Relaxed structures: P63/mmc Ho(0001) on Fm-3m TaN(100)

5 cells of Ho(0001) on 6 of TaN(100), with [1-100] along [011]; the film is strained by +3.6% and −0.3% in the plane and −1.1% along its normal. The learned potential PET-MAD placed the film on the substrate, for up to three pairs of terminations. DFT then relaxed up to 6 Å on each side of the interface, with the rest of the substrate held and the rest of the film rigid, and the same atoms of each slab alone.

The interface (Ho25N36Ta36), relaxed in r2SCAN+rVV10:
97
Lattice="-6.2063 0 0 -3.1032 -9.3095 0 0 0 38.4" pbc="T T F"
N -6.484 -6.307 6.608
N -3.381 -6.307 6.608
N -6.484 -3.204 6.608
N -3.381 -3.204 6.608
N -3.381 -0.101 6.608
N -0.277 -0.101 6.608
Ta -8.037 -7.862 6.969
Ta -4.934 -7.862 6.969
Ta -4.934 -4.759 6.969
Ta -1.831 -4.759 6.969
Ta -4.934 -1.655 6.969
Ta -1.831 -1.655 6.969
Ta -6.444 -6.285 8.894
Ta -3.341 -6.285 8.894
Ta -6.444 -3.182 8.894
Ta -3.341 -3.182 8.894
Ta -3.341 -0.079 8.894
Ta -0.238 -0.079 8.894
N -7.995 -7.833 9.145
N -4.892 -7.833 9.145
N -4.892 -4.73 9.145
N -1.789 -4.73 9.145
N -4.892 -1.627 9.145
N -1.789 -1.627 9.145
N -6.507 -6.299 11.149
N -3.404 -6.299 11.149
N -6.507 -3.196 11.149
N -3.404 -3.196 11.149
N -3.404 -0.093 11.149
N -0.301 -0.093 11.149
Ta -8.05 -7.848 11.36
Ta -4.947 -7.848 11.36
Ta -4.947 -4.745 11.36
Ta -1.844 -4.745 11.36
Ta -4.947 -1.641 11.36
Ta -1.844 -1.641 11.36
Ta -6.473 -6.154 13.348
Ta -6.215 -3.129 13.332
Ta -3.119 -0.013 13.342
Ta -3.376 -9.268 13.356
Ta -3.121 -6.216 13.355
Ta -3.386 -3.074 13.368
N -1.666 -1.678 13.543
N -7.868 -7.86 13.567
N -4.818 -7.606 13.568
N -4.766 -4.764 13.622
N -1.718 -4.511 13.571
N -4.821 -1.409 13.569
N -3.302 -9.213 15.595
N -3.218 -6.279 15.613
N -6.41 -6.21 15.576
N -6.352 -3.119 15.564
N -3.251 -3.045 15.608
N -3.236 -0.126 15.58
Ta -7.847 -7.836 15.799
Ta -4.921 -7.787 15.77
Ta -4.813 -4.708 15.807
Ta -1.683 -4.64 15.779
Ta -4.913 -1.52 15.775
Ta -1.634 -1.546 15.769
Ta -6.462 -9.265 17.805
Ta -6.271 -6.134 17.821
Ta -3.367 -6.098 17.824
Ta -3.377 -3.264 17.799
Ta -6.248 -3.227 17.788
Ta -0.014 -0.002 17.812
N -4.782 -7.825 17.948
N -7.92 -7.577 17.946
N -1.697 -1.636 17.858
N -4.765 -1.635 17.989
N -1.712 -4.654 18.059
N -4.83 -4.661 18.409
Ho -1.676 -2.202 20.141
Ho -7.89 -7.104 20.245
Ho -4.775 -8.109 20.291
Ho -4.787 -1.276 20.348
Ho -4.97 -4.733 20.654
Ho -2.667 -4.674 23.167
Ho -2.821 -8.447 23.276
Ho -5.89 -2.788 23.326
Ho -2.815 -0.918 23.275
Ho -5.875 -6.591 23.363
Ho -4.849 -8.407 26.017
Ho -7.952 -6.545 26.017
Ho -4.849 -4.683 26.017
Ho -1.746 -2.821 26.017
Ho -4.849 -0.96 26.017
Ho -8.939 -8.411 28.861
Ho -5.836 -6.549 28.861
Ho -2.733 -4.687 28.861
Ho -5.836 -2.825 28.861
Ho -2.733 -0.963 28.861
Ho -4.85 -8.421 31.583
Ho -7.953 -6.56 31.583
Ho -4.85 -4.698 31.583
Ho -1.747 -2.836 31.583
Ho -4.85 -0.974 31.583

The strained slab of P63/mmc Ho(0001) alone (Ho25), relaxed in r2SCAN+rVV10:
25
Lattice="-6.2063 0 0 -3.1032 -9.3095 0 0 0 25.6" pbc="T T F"
Ho -4.869 -8.424 7.368
Ho -7.973 -6.562 7.364
Ho -4.87 -4.701 7.367
Ho -1.766 -2.841 7.364
Ho -4.87 -0.978 7.37
Ho -8.94 -8.43 10.045
Ho -5.838 -6.568 10.044
Ho -2.735 -4.707 10.044
Ho -5.838 -2.845 10.045
Ho -2.734 -0.983 10.044
Ho -4.851 -8.43 12.809
Ho -7.954 -6.568 12.809
Ho -4.851 -4.707 12.809
Ho -1.748 -2.845 12.809
Ho -4.851 -0.983 12.809
Ho -8.941 -8.434 15.653
Ho -5.838 -6.572 15.653
Ho -2.735 -4.71 15.653
Ho -5.838 -2.848 15.653
Ho -2.735 -0.986 15.653
Ho -4.852 -8.445 18.375
Ho -7.955 -6.583 18.375
Ho -4.852 -4.721 18.375
Ho -1.749 -2.859 18.375
Ho -4.852 -0.997 18.375
